Relaxed structures: Fm-3m CaF2(111) on Fm-3m Mg2Ge(111)

4 cells of CaF2(111) on 3 of Mg2Ge(111), with [1-10] along [1-21]; the film is strained by +1.2% and +1.2% in the plane and −1.2% along its normal. The learned potential PET-MAD placed the film on the substrate, for up to three pairs of terminations. DFT then relaxed up to 6 Å on each side of the interface, with the rest of the substrate held and the rest of the film rigid, and the same atoms of each slab alone.

The interface (24 Ca, 48 F, 21 Ge and 42 Mg atoms), relaxed in r2SCAN+rVV10:
135
Lattice="0 7.7679 0 -6.7272 -3.884 0 0 0 56" pbc="T T F"
Mg -2.243 -1.294 6.555
Mg -4.485 2.59 6.555
Mg -0.001 2.59 6.555
Ge -4.486 0 7.257
Ge -0.002 0 7.257
Ge -2.244 3.884 7.257
Mg -4.484 -2.589 8.256
Mg -6.726 1.295 8.256
Mg -2.242 1.295 8.256
Mg -4.484 0 10.054
Mg -6.726 3.884 10.054
Mg -2.241 3.884 10.054
Ge -4.485 -2.589 10.995
Ge -2.242 1.295 10.995
Ge 0 5.179 10.995
Mg -2.242 -1.295 11.895
Mg -4.485 2.589 11.895
Mg 0 2.589 11.895
Mg -4.485 -2.589 13.725
Mg -2.242 1.295 13.725
Mg 0 5.179 13.725
Ge -2.242 -1.295 14.641
Ge -4.485 2.589 14.641
Ge 0 2.589 14.641
Mg -4.485 0 15.556
Mg 0 0 15.556
Mg -2.242 3.884 15.556
Mg -2.242 -1.295 17.387
Mg -4.485 2.589 17.387
Mg 0 2.589 17.387
Ge -4.485 0 18.303
Ge 0 0 18.303
Ge -2.242 3.884 18.303
Mg -4.485 -2.589 19.218
Mg -2.242 1.295 19.218
Mg 0 5.179 19.218
Mg -4.485 0 21.049
Mg 0 0 21.049
Mg -2.242 3.884 21.049
Ge -4.485 -2.589 21.965
Ge -2.242 1.295 21.965
Ge 0 5.179 21.965
Mg -2.242 -1.295 22.88
Mg -4.485 2.589 22.88
Mg 0 2.589 22.88
Mg -4.485 -2.589 24.711
Mg -2.242 1.295 24.711
Mg 0 5.179 24.711
Ge -6.726 -1.295 25.601
Ge -2.242 -1.295 25.648
Ge -4.484 2.588 25.642
Mg -6.716 -3.859 26.568
Mg -4.51 -0.006 26.569
Mg -2.224 3.862 26.568
Mg -6.723 -1.297 28.374
Mg -2.242 -1.294 28.359
Mg -4.482 2.587 28.388
Ge -6.698 -3.798 29.364
Ge -4.568 -0.025 29.372
Ge -2.178 3.817 29.36
Mg -2.329 1.18 30.107
Mg -4.334 5.149 30.103
Mg -0.053 5.314 30.098
F -2.921 0.849 32.035
F -3.73 4.796 32.039
F -0.071 5.997 32.016
F -0.027 2.599 32.633
Ca -2.248 -1.282 32.933
Ca -2.257 2.803 32.946
Ca -5.769 -3.287 32.969
Ca -5.483 0.554 32.97
F -4.507 2.597 33.641
F -4.33 -1.171 33.785
F -1.087 0.419 33.803
F -1.317 4.633 33.799
F -2.256 2.562 35.244
F -5.579 -3.21 35.265
F -5.641 0.668 35.263
F -2.26 -1.288 35.413
Ca -4.483 -1.284 36.082
Ca -1.134 0.643 36.079
Ca -4.494 2.596 36.056
Ca -1.141 4.546 36.081
F -3.394 0.681 36.834
F -6.705 2.603 36.831
F -0.013 2.596 36.826
F -3.381 4.503 36.835
F -4.495 -1.288 38.401
F -1.131 0.654 38.401
F -4.495 2.596 38.401
F -1.131 4.538 38.401
Ca -3.373 0.654 39.163
Ca -0.009 2.596 39.163
Ca -3.373 4.538 39.163
Ca -0.009 6.48 39.163
F -5.615 -3.23 39.925
F -2.252 -1.288 39.925
F -5.615 0.654 39.925
F -2.252 2.596 39.925
F -3.373 0.654 41.498
F -0.01 2.596 41.498
F -3.373 4.538 41.498
F -0.01 6.48 41.498
Ca -5.615 -3.23 42.259
Ca -2.252 -1.288 42.259
Ca -5.615 0.654 42.259
Ca -2.252 2.596 42.259
F -4.494 -1.288 43.021
F -1.131 0.654 43.021
F -4.494 2.596 43.021
F -1.131 4.538 43.021
F -5.615 -3.231 44.595
F -2.252 -1.289 44.595
F -5.615 0.653 44.595
F -2.252 2.595 44.595
Ca -4.497 -1.289 45.361
Ca -1.134 0.653 45.361
Ca -4.497 2.595 45.361
Ca -1.134 4.537 45.361
F -3.372 0.653 46.123
F -0.008 2.595 46.123
F -3.372 4.537 46.123
F -0.008 6.479 46.123
F -4.489 -1.286 47.671
F -1.125 0.656 47.671
F -4.489 2.597 47.671
F -1.125 4.539 47.671
Ca -3.369 0.653 48.441
Ca -0.005 2.595 48.441
Ca -3.369 4.537 48.441
Ca -0.005 6.479 48.441
F -5.609 -3.227 49.229
F -2.246 -1.285 49.229
F -5.609 0.657 49.229
F -2.246 2.599 49.229

The strained slab of Fm-3m CaF2(111) alone (24 Ca and 48 F atoms), relaxed in r2SCAN+rVV10:
72
Lattice="0 7.7679 0 -6.7272 -3.884 0 0 0 30.24" pbc="T T F"
F -6.726 -1.291 6.602
F -3.363 0.651 6.602
F -6.726 2.593 6.602
F -3.363 4.535 6.602
Ca -5.606 -3.233 7.389
Ca -2.242 -1.291 7.389
Ca -5.606 0.651 7.389
Ca -2.242 2.593 7.389
F -4.483 -1.291 8.159
F -1.12 0.651 8.159
F -4.483 2.593 8.159
F -1.12 4.535 8.159
F -5.607 -3.232 9.706
F -2.243 -1.29 9.706
F -5.607 0.652 9.706
F -2.243 2.594 9.706
Ca -4.486 -1.289 10.471
Ca -1.122 0.653 10.471
Ca -4.486 2.595 10.471
Ca -1.122 4.537 10.471
F -3.364 0.653 11.235
F -0.001 2.595 11.235
F -3.364 4.537 11.235
F -0.001 6.479 11.235
F -4.487 -1.288 12.81
F -1.123 0.654 12.81
F -4.487 2.596 12.81
F -1.123 4.538 12.81
Ca -3.366 0.654 13.572
Ca -0.002 2.596 13.572
Ca -3.366 4.538 13.572
Ca -0.002 6.48 13.572
F -5.608 -3.23 14.334
F -2.244 -1.288 14.334
F -5.608 0.654 14.334
F -2.244 2.596 14.334
F -3.366 0.654 15.907
F -0.002 2.596 15.907
F -3.366 4.538 15.907
F -0.002 6.48 15.907
Ca -5.608 -3.23 16.668
Ca -2.244 -1.288 16.668
Ca -5.608 0.654 16.668
Ca -2.244 2.596 16.668
F -4.487 -1.288 17.43
F -1.123 0.654 17.43
F -4.487 2.596 17.43
F -1.123 4.538 17.43
F -5.608 -3.231 19.005
F -2.244 -1.289 19.005
F -5.608 0.653 19.005
F -2.244 2.595 19.005
Ca -4.49 -1.288 19.77
Ca -1.126 0.654 19.77
Ca -4.49 2.595 19.77
Ca -1.126 4.537 19.77
F -3.364 0.653 20.532
F -0.001 2.595 20.532
F -3.364 4.537 20.532
F -0.001 6.479 20.532
F -4.481 -1.286 22.081
F -1.118 0.656 22.081
F -4.481 2.597 22.081
F -1.118 4.54 22.081
Ca -6.725 -1.289 22.85
Ca -3.362 0.653 22.85
Ca -6.725 2.595 22.85
Ca -3.362 4.537 22.85
F -5.602 -3.227 23.638
F -2.239 -1.285 23.638
F -5.602 0.657 23.638
F -2.239 2.599 23.638
